Relaxed structures: Ir(001) on Li3PO4(110) (lithiophosphate structure)

The metal film is strained to fit the substrate, and the learned potential PET-MAD placed it. DFT then relaxed the substrate's upper half and the film's two nearest planes, with the rest of the film rigid.

The substrate's slab alone (54 Li, 72 O and 18 P atoms), relaxed in r2SCAN+rVV10:
144
Lattice="-7.978 0 0 0 -14.4422 0 0 0 29.6915" pbc="T T F"
O -0.697 -13.947 5.542
Li -0.429 -12.08 5.5
O -0.697 -9.132 5.542
Li -0.429 -7.266 5.5
O -0.697 -4.318 5.542
Li -0.429 -2.452 5.5
Li -6.888 -9.679 5.764
Li -6.888 -4.865 5.764
Li -6.888 -0.051 5.764
O -6.638 -11.539 5.896
O -6.638 -6.725 5.896
O -6.638 -1.911 5.896
O -3.081 -13.914 6.429
Li -3.347 -12.069 6.387
O -3.081 -9.1 6.429
Li -3.347 -7.255 6.387
O -3.081 -4.286 6.429
Li -3.347 -2.441 6.387
O -1.699 -11.194 6.589
P -1.663 -9.638 6.629
O -1.699 -6.38 6.589
P -1.663 -4.824 6.629
O -1.699 -1.566 6.589
P -1.663 -0.01 6.629
O -6.134 -13.609 7.226
O -6.134 -8.795 7.226
O -6.134 -3.981 7.226
P -6.155 -12.066 7.259
P -6.155 -7.252 7.259
P -6.155 -2.438 7.259
Li -4.468 -14.434 7.633
O -4.726 -11.553 7.559
Li -4.468 -9.62 7.633
O -4.726 -6.739 7.559
Li -4.468 -4.806 7.633
O -4.726 -1.925 7.559
O -1.143 -14.011 8.03
O -1.143 -9.197 8.03
O -1.143 -4.382 8.03
Li -1.027 -12.027 8.252
Li -1.027 -7.213 8.252
Li -1.027 -2.399 8.252
O -7.118 -11.593 8.376
O -7.118 -6.779 8.376
O -7.118 -1.965 8.376
Li -7.283 -14.436 8.583
Li -7.283 -9.622 8.583
Li -7.283 -4.808 8.583
Li -3.927 -12.037 9.32
Li -3.927 -7.223 9.32
Li -3.927 -2.409 9.32
O -4.097 -13.994 9.508
O -4.097 -9.18 9.508
O -4.097 -4.366 9.508
Li -2.206 -9.634 9.596
Li -2.206 -4.819 9.596
Li -2.206 -0.005 9.596
O -2.061 -11.572 9.833
O -2.061 -6.758 9.833
O -2.061 -1.944 9.833
Li -6.733 -12.043 10.225
Li -6.733 -7.229 10.225
Li -6.733 -2.415 10.225
O -6.485 -13.974 10.342
O -6.485 -9.16 10.342
O -6.485 -4.346 10.342
O -5.071 -11.217 10.638
P -5.052 -9.674 10.616
O -5.071 -6.403 10.638
P -5.052 -4.86 10.616
O -5.071 -1.589 10.638
P -5.052 -0.046 10.616
O -1.557 -13.624 11.192
P -1.575 -12.081 11.214
O -1.557 -8.81 11.192
P -1.575 -7.267 11.214
O -1.557 -3.996 11.192
P -1.575 -2.453 11.214
O -0.142 -11.567 11.488
O -0.142 -6.753 11.488
O -0.142 -1.939 11.488
Li -7.872 -9.636 11.605
Li -7.872 -4.822 11.605
Li -7.872 -0.008 11.605
O -4.568 -13.98 11.998
O -4.568 -9.166 11.998
O -4.568 -4.352 11.998
Li -4.419 -12.041 12.234
Li -4.419 -7.227 12.234
Li -4.419 -2.413 12.234
O -2.529 -11.589 12.323
O -2.529 -6.775 12.323
O -2.529 -1.961 12.323
Li -2.699 -9.631 12.51
Li -2.699 -4.817 12.51
Li -2.699 -0.003 12.51
Li -7.323 -12.031 13.247
Li -7.323 -7.217 13.247
Li -7.323 -2.403 13.247
O -7.49 -14.001 13.456
O -7.49 -9.187 13.456
O -7.49 -4.373 13.456
Li -5.601 -14.437 13.577
Li -5.601 -9.623 13.577
Li -5.601 -4.809 13.577
O -5.484 -11.605 13.796
O -5.484 -6.791 13.796
O -5.484 -1.977 13.796
Li -2.158 -12.03 14.197
Li -2.158 -7.216 14.197
Li -2.158 -2.402 14.197
O -1.903 -13.964 14.277
O -1.903 -9.15 14.277
O -1.903 -4.336 14.277
O -0.493 -11.205 14.605
P -0.472 -9.661 14.575
O -0.493 -6.391 14.605
P -0.472 -4.847 14.575
O -0.493 -1.577 14.605
P -0.472 -0.033 14.575
O -4.93 -13.603 15.237
P -4.966 -12.047 15.197
O -4.93 -8.789 15.237
P -4.966 -7.233 15.197
O -4.93 -3.975 15.237
P -4.966 -2.419 15.197
O -3.548 -11.509 15.399
Li -3.281 -9.664 15.45
O -3.548 -6.694 15.399
Li -3.281 -4.85 15.45
O -3.548 -1.881 15.399
Li -3.281 -0.036 15.45
O -7.965 -13.951 15.937
O -7.965 -9.137 15.937
O -7.965 -4.323 15.937
Li -7.719 -12.089 16.072
Li -7.719 -7.275 16.072
Li -7.719 -2.461 16.072
O -5.932 -11.541 16.282
Li -6.194 -9.677 16.332
O -5.932 -6.727 16.282
Li -6.194 -4.862 16.332
O -5.932 -1.913 16.282
Li -6.194 -0.049 16.332

The strained film alone (60 Ir atoms), relaxed in r2SCAN+rVV10:
60
Lattice="-7.978 0 0 0 -14.4422 0 0 0 29.6915" pbc="T T F"
Ir -7.819 -11.739 18.615
Ir -5.16 -11.739 18.615
Ir -2.5 -11.739 18.615
Ir -7.819 -8.851 18.615
Ir -5.16 -8.851 18.615
Ir -2.5 -8.851 18.615
Ir -7.819 -5.962 18.615
Ir -5.16 -5.962 18.615
Ir -2.5 -5.962 18.615
Ir -7.819 -3.074 18.615
Ir -5.16 -3.074 18.615
Ir -2.5 -3.074 18.615
Ir -7.819 -0.185 18.615
Ir -5.16 -0.185 18.615
Ir -2.5 -0.185 18.615
Ir -6.489 -13.184 20.381
Ir -3.829 -13.184 20.381
Ir -1.17 -13.184 20.381
Ir -6.489 -10.295 20.381
Ir -3.829 -10.295 20.381
Ir -1.17 -10.295 20.381
Ir -6.489 -7.407 20.381
Ir -3.829 -7.407 20.381
Ir -1.17 -7.407 20.381
Ir -6.489 -4.519 20.381
Ir -3.829 -4.519 20.381
Ir -1.17 -4.519 20.381
Ir -6.489 -1.63 20.381
Ir -3.829 -1.63 20.381
Ir -1.17 -1.63 20.381
Ir -7.818 -11.738 22.274
Ir -5.159 -11.738 22.274
Ir -2.499 -11.738 22.274
Ir -7.818 -8.85 22.274
Ir -5.159 -8.85 22.274
Ir -2.499 -8.85 22.274
Ir -7.818 -5.961 22.274
Ir -5.159 -5.961 22.274
Ir -2.499 -5.961 22.274
Ir -7.818 -3.073 22.274
Ir -5.159 -3.073 22.274
Ir -2.499 -3.073 22.274
Ir -7.818 -0.184 22.274
Ir -5.159 -0.184 22.274
Ir -2.499 -0.184 22.274
Ir -6.488 -13.182 24.191
Ir -3.829 -13.182 24.191
Ir -1.17 -13.182 24.191
Ir -6.488 -10.294 24.191
Ir -3.829 -10.294 24.191
Ir -1.17 -10.294 24.191
Ir -6.488 -7.405 24.191
Ir -3.829 -7.405 24.191
Ir -1.17 -7.405 24.191
Ir -6.488 -4.517 24.191
Ir -3.829 -4.517 24.191
Ir -1.17 -4.517 24.191
Ir -6.488 -1.628 24.191
Ir -3.829 -1.628 24.191
Ir -1.17 -1.628 24.191
